Relaxed structures: Pm-3m NbRh3(100) on C2/m As2Te3(001)

6 cells of NbRh3(100) on 3 of As2Te3(001), with [001] along [1-10]; the film is strained by +2.3% and −3.3% in the plane and +0.7% along its normal. The learned potential PET-MAD placed the film on the substrate, for up to three pairs of terminations. DFT then relaxed up to 6 Å on each side of the interface, with the rest of the substrate held and the rest of the film rigid, and the same atoms of each slab alone.

The strained slab of Pm-3m NbRh3(100) alone (18 Nb and 54 Rh atoms), relaxed in r2SCAN+rVV10:
72
Lattice="2.0108 7.3267 0 -12.0649 0 0 0 0 23.04" pbc="T T F"
Rh -8.222 0.309 6.745
Rh -2.19 0.309 6.732
Rh -5.876 1.53 6.732
Rh 0.156 1.53 6.745
Rh -9.563 2.752 6.732
Rh -3.53 2.751 6.745
Rh -7.217 3.972 6.745
Rh -1.184 3.973 6.732
Rh -4.871 5.194 6.732
Rh 1.162 5.194 6.745
Rh -8.557 6.415 6.732
Rh -2.525 6.415 6.745
Nb -4.033 0.92 8.501
Nb -7.72 2.141 8.501
Nb 0.659 3.362 8.501
Nb -3.028 4.583 8.501
Nb -6.714 5.804 8.501
Nb 1.664 7.025 8.501
Rh -10.065 0.92 8.596
Rh -1.687 2.141 8.596
Rh -5.373 3.362 8.596
Rh -9.06 4.583 8.596
Rh -0.682 5.804 8.596
Rh -4.368 7.025 8.596
Rh -8.222 0.309 10.523
Rh -2.19 0.309 10.522
Rh -5.876 1.53 10.522
Rh 0.157 1.53 10.523
Rh -9.563 2.752 10.522
Rh -3.53 2.751 10.523
Rh -7.216 3.972 10.523
Rh -1.184 3.973 10.522
Rh -4.871 5.194 10.522
Rh 1.162 5.194 10.523
Rh -8.557 6.415 10.522
Rh -2.525 6.415 10.523
Nb -4.034 0.92 12.413
Nb -7.72 2.142 12.413
Nb 0.658 3.363 12.413
Nb -3.028 4.584 12.413
Nb -6.715 5.805 12.413
Nb 1.663 7.026 12.413
Rh -10.064 0.919 12.451
Rh -1.686 2.14 12.451
Rh -5.372 3.361 12.451
Rh -9.059 4.583 12.451
Rh -0.681 5.804 12.451
Rh -4.367 7.025 12.451
Rh -8.223 0.308 14.408
Rh -2.191 0.309 14.41
Rh -5.878 1.53 14.41
Rh 0.156 1.529 14.408
Rh -3.531 2.75 14.408
Rh -9.564 2.752 14.41
Rh -7.217 3.971 14.408
Rh -1.186 3.973 14.41
Rh -4.872 5.194 14.41
Rh 1.161 5.192 14.408
Rh -8.559 6.415 14.41
Rh -2.525 6.413 14.408
Nb -4.033 0.92 16.243
Nb -7.719 2.141 16.243
Nb 0.659 3.362 16.243
Nb -3.027 4.583 16.243
Nb -6.714 5.804 16.243
Nb 1.665 7.025 16.243
Rh -10.065 0.921 16.276
Rh -1.687 2.143 16.276
Rh -5.373 3.364 16.276
Rh -9.06 4.585 16.276
Rh -0.681 5.806 16.276
Rh -4.368 7.027 16.276

The interface (36 As, 18 Nb, 54 Rh and 54 Te atoms), relaxed in r2SCAN+rVV10:
162
Lattice="2.0108 7.3267 0 -12.0649 0 0 0 0 53.76" pbc="T T F"
As -10.04 6.978 6.916
As -6.018 6.978 6.916
As -1.996 6.978 6.916
Te -8.04 2.103 7.763
Te -4.019 2.103 7.763
Te 0.003 2.103 7.763
Te -8.029 5.908 8.353
Te -4.007 5.908 8.353
Te 0.014 5.908 8.353
As -10.057 1.299 9.732
As -6.036 1.299 9.732
As -2.014 1.299 9.732
Te -10.053 3.805 10.829
Te -6.032 3.805 10.829
Te -2.01 3.805 10.829
Te -8.045 0.297 11.485
Te -4.023 0.297 11.485
Te -0.002 0.297 11.485
As -8.043 2.824 12.581
As -4.022 2.824 12.581
As 0 2.824 12.581
Te -8.043 5.442 14.04
Te -4.022 5.442 14.04
Te 0 5.442 14.04
Te -10.054 1.92 14.512
Te -6.032 1.92 14.512
Te -2.011 1.92 14.512
As -10.054 4.353 15.538
As -6.032 4.353 15.538
As -2.011 4.353 15.538
As -8.043 0.545 16.792
As -4.022 0.545 16.792
As 0 0.545 16.792
Te -8.043 2.978 17.819
Te -4.022 2.978 17.819
Te 0 2.978 17.819
Te -8.043 6.782 18.29
Te -4.022 6.782 18.29
Te 0 6.782 18.29
As -10.054 2.074 19.75
As -6.032 2.074 19.75
As -2.011 2.074 19.75
Te -10.054 4.606 20.835
Te -6.032 4.606 20.835
Te -2.011 4.606 20.835
Te -8.043 1.101 21.485
Te -4.022 1.101 21.485
Te 0 1.101 21.485
As -8.043 3.634 22.57
As -4.022 3.634 22.57
As 0 3.634 22.57
Te -8.043 6.252 24.03
Te -4.022 6.252 24.03
Te 0 6.252 24.03
Te -10.054 2.729 24.502
Te -6.032 2.729 24.502
Te -2.011 2.729 24.502
As -10.054 5.162 25.528
As -6.032 5.162 25.528
As -2.011 5.162 25.528
As -8.043 1.354 26.782
As -4.022 1.354 26.782
As 0 1.354 26.782
Te -8.043 3.788 27.808
Te -4.022 3.788 27.808
Te 0 3.788 27.808
Te -10.054 0.265 28.28
Te -6.032 0.265 28.28
Te -2.011 0.265 28.28
As -10.054 2.883 29.74
As -6.032 2.883 29.74
As -2.011 2.883 29.74
Te -10.109 5.515 30.668
Te -6.019 5.504 30.754
Te -2.177 5.317 31.097
Te -0.028 1.877 31.33
Te -4.051 1.871 31.529
Te -8.04 2.025 31.467
As 0.07 4.723 32.382
As -7.981 5.148 32.437
As -3.778 4.043 33.016
Te -9.796 0.367 33.318
Te 0.008 7.248 33.425
Te -1.971 2.954 34.828
Te -6.76 2.443 35.335
Te -10.263 3.324 35.337
Te -3.092 6.913 35.317
As -5.946 5.728 35.537
As -9.204 7.179 35.612
As 0.067 6.023 35.704
Rh -7.16 0.337 37.148
Rh -9.977 5.303 37.178
Rh -10.892 1.607 37.279
Rh -2.611 2.85 37.3
Nb -0.286 3.988 37.321
Rh -6.237 4.074 37.34
Nb -1.232 0.519 37.436
Nb -4.843 1.66 37.37
Nb -3.865 5.184 37.429
Nb -7.543 6.479 37.443
Rh -1.563 6.531 37.389
Nb -8.556 2.819 37.465
Rh -9.069 0.996 39.215
Rh -6.712 2.174 39.212
Rh -10.46 3.484 39.185
Rh -8.1 4.671 39.219
Rh -5.698 5.883 39.228
Rh 0.291 5.88 39.186
Rh -9.45 7.124 39.197
Rh -3.397 7.128 39.223
Rh -3.058 1.02 39.262
Rh -0.711 2.262 39.27
Rh -4.412 3.439 39.28
Rh -2.049 4.656 39.259
Rh -7.255 0.394 41.184
Nb -1.211 0.388 41.224
Rh -10.923 1.621 41.161
Nb -8.593 2.833 41.234
Rh -2.56 2.836 41.207
Rh -6.261 4.058 41.176
Nb -0.21 4.067 41.243
Rh -9.927 5.279 41.165
Nb -3.902 5.282 41.236
Nb -7.588 6.501 41.245
Rh -1.548 6.498 41.179
Nb -4.907 1.607 41.254
Rh -9.094 1.005 43.117
Rh -3.062 1.006 43.123
Rh -6.748 2.227 43.123
Rh -0.715 2.226 43.117
Rh -10.435 3.448 43.123
Rh -4.402 3.447 43.117
Rh -8.088 4.668 43.117
Rh -2.056 4.669 43.123
Rh -5.743 5.89 43.123
Rh 0.29 5.889 43.117
Rh -9.429 7.111 43.123
Rh -3.396 7.11 43.117
Rh -7.249 0.395 45.064
Nb -1.219 0.394 45.108
Rh -10.936 1.616 45.064
Nb -4.905 1.615 45.108
Nb -8.592 2.836 45.108
Rh -2.557 2.837 45.064
Rh -6.244 4.058 45.064
Nb -0.213 4.057 45.108
Rh -9.93 5.279 45.064
Nb -3.9 5.278 45.108
Nb -7.586 6.499 45.108
Rh -1.552 6.5 45.064
Rh -9.091 1.005 46.875
Rh -3.058 1.003 46.887
Rh -6.744 2.224 46.887
Rh -0.713 2.226 46.875
Rh -10.431 3.446 46.887
Rh -4.399 3.447 46.875
Rh -8.085 4.668 46.875
Rh -2.052 4.667 46.887
Rh -5.739 5.888 46.887
Rh 0.293 5.89 46.875
Rh -9.425 7.109 46.887
Rh -3.394 7.111 46.875

The strained slab of Pm-3m NbRh3(100) alone (18 Nb and 54 Rh atoms), relaxed in r2SCAN+rVV10:
72
Lattice="2.0108 7.3267 0 -12.0649 0 0 0 0 23.04" pbc="T T F"
Rh -7.336 0.368 6.7
Rh -11.022 1.589 6.7
Rh -2.644 2.81 6.7
Rh -6.33 4.031 6.7
Rh -10.017 5.252 6.7
Rh -1.638 6.473 6.7
Nb -1.304 0.367 6.835
Nb -4.99 1.588 6.835
Nb -8.677 2.809 6.835
Nb -0.298 4.031 6.835
Nb -3.985 5.252 6.835
Nb -7.671 6.473 6.835
Rh -9.179 0.978 8.62
Rh -3.147 0.978 8.61
Rh -6.833 2.199 8.61
Rh -0.801 2.199 8.62
Rh -10.52 3.42 8.61
Rh -4.487 3.42 8.62
Rh -8.174 4.641 8.62
Rh -2.141 4.641 8.61
Rh -5.828 5.863 8.61
Rh 0.205 5.862 8.62
Rh -9.514 7.084 8.61
Rh -3.482 7.084 8.62
Rh -7.336 0.367 10.579
Nb -1.304 0.367 10.62
Rh -11.022 1.589 10.579
Nb -4.99 1.589 10.62
Nb -8.677 2.81 10.62
Rh -2.644 2.81 10.579
Rh -6.33 4.031 10.579
Nb -0.298 4.031 10.62
Rh -10.017 5.252 10.579
Nb -3.985 5.252 10.62
Nb -7.671 6.473 10.62
Rh -1.639 6.473 10.579
Rh -9.179 0.978 12.505
Rh -3.147 0.979 12.512
Rh -6.834 2.2 12.512
Rh -0.8 2.199 12.505
Rh -10.52 3.421 12.512
Rh -4.487 3.42 12.505
Rh -8.174 4.641 12.505
Rh -2.142 4.642 12.512
Rh -5.828 5.863 12.512
Rh 0.205 5.862 12.505
Rh -9.515 7.084 12.512
Rh -3.482 7.083 12.505
Rh -7.335 0.367 14.453
Nb -1.304 0.366 14.496
Rh -11.021 1.588 14.453
Nb -4.991 1.588 14.496
Nb -8.677 2.809 14.496
Rh -2.643 2.809 14.453
Rh -6.329 4.031 14.453
Nb -0.299 4.03 14.496
Rh -10.016 5.252 14.453
Nb -3.985 5.251 14.496
Nb -7.672 6.472 14.496
Rh -1.637 6.473 14.453
Rh -9.177 0.978 16.263
Rh -3.143 0.976 16.276
Rh -6.83 2.197 16.276
Rh -0.798 2.199 16.263
Rh -10.516 3.418 16.276
Rh -4.484 3.42 16.263
Rh -8.171 4.641 16.263
Rh -2.138 4.639 16.276
Rh -5.824 5.861 16.276
Rh 0.207 5.862 16.263
Rh -9.511 7.082 16.276
Rh -3.479 7.084 16.263
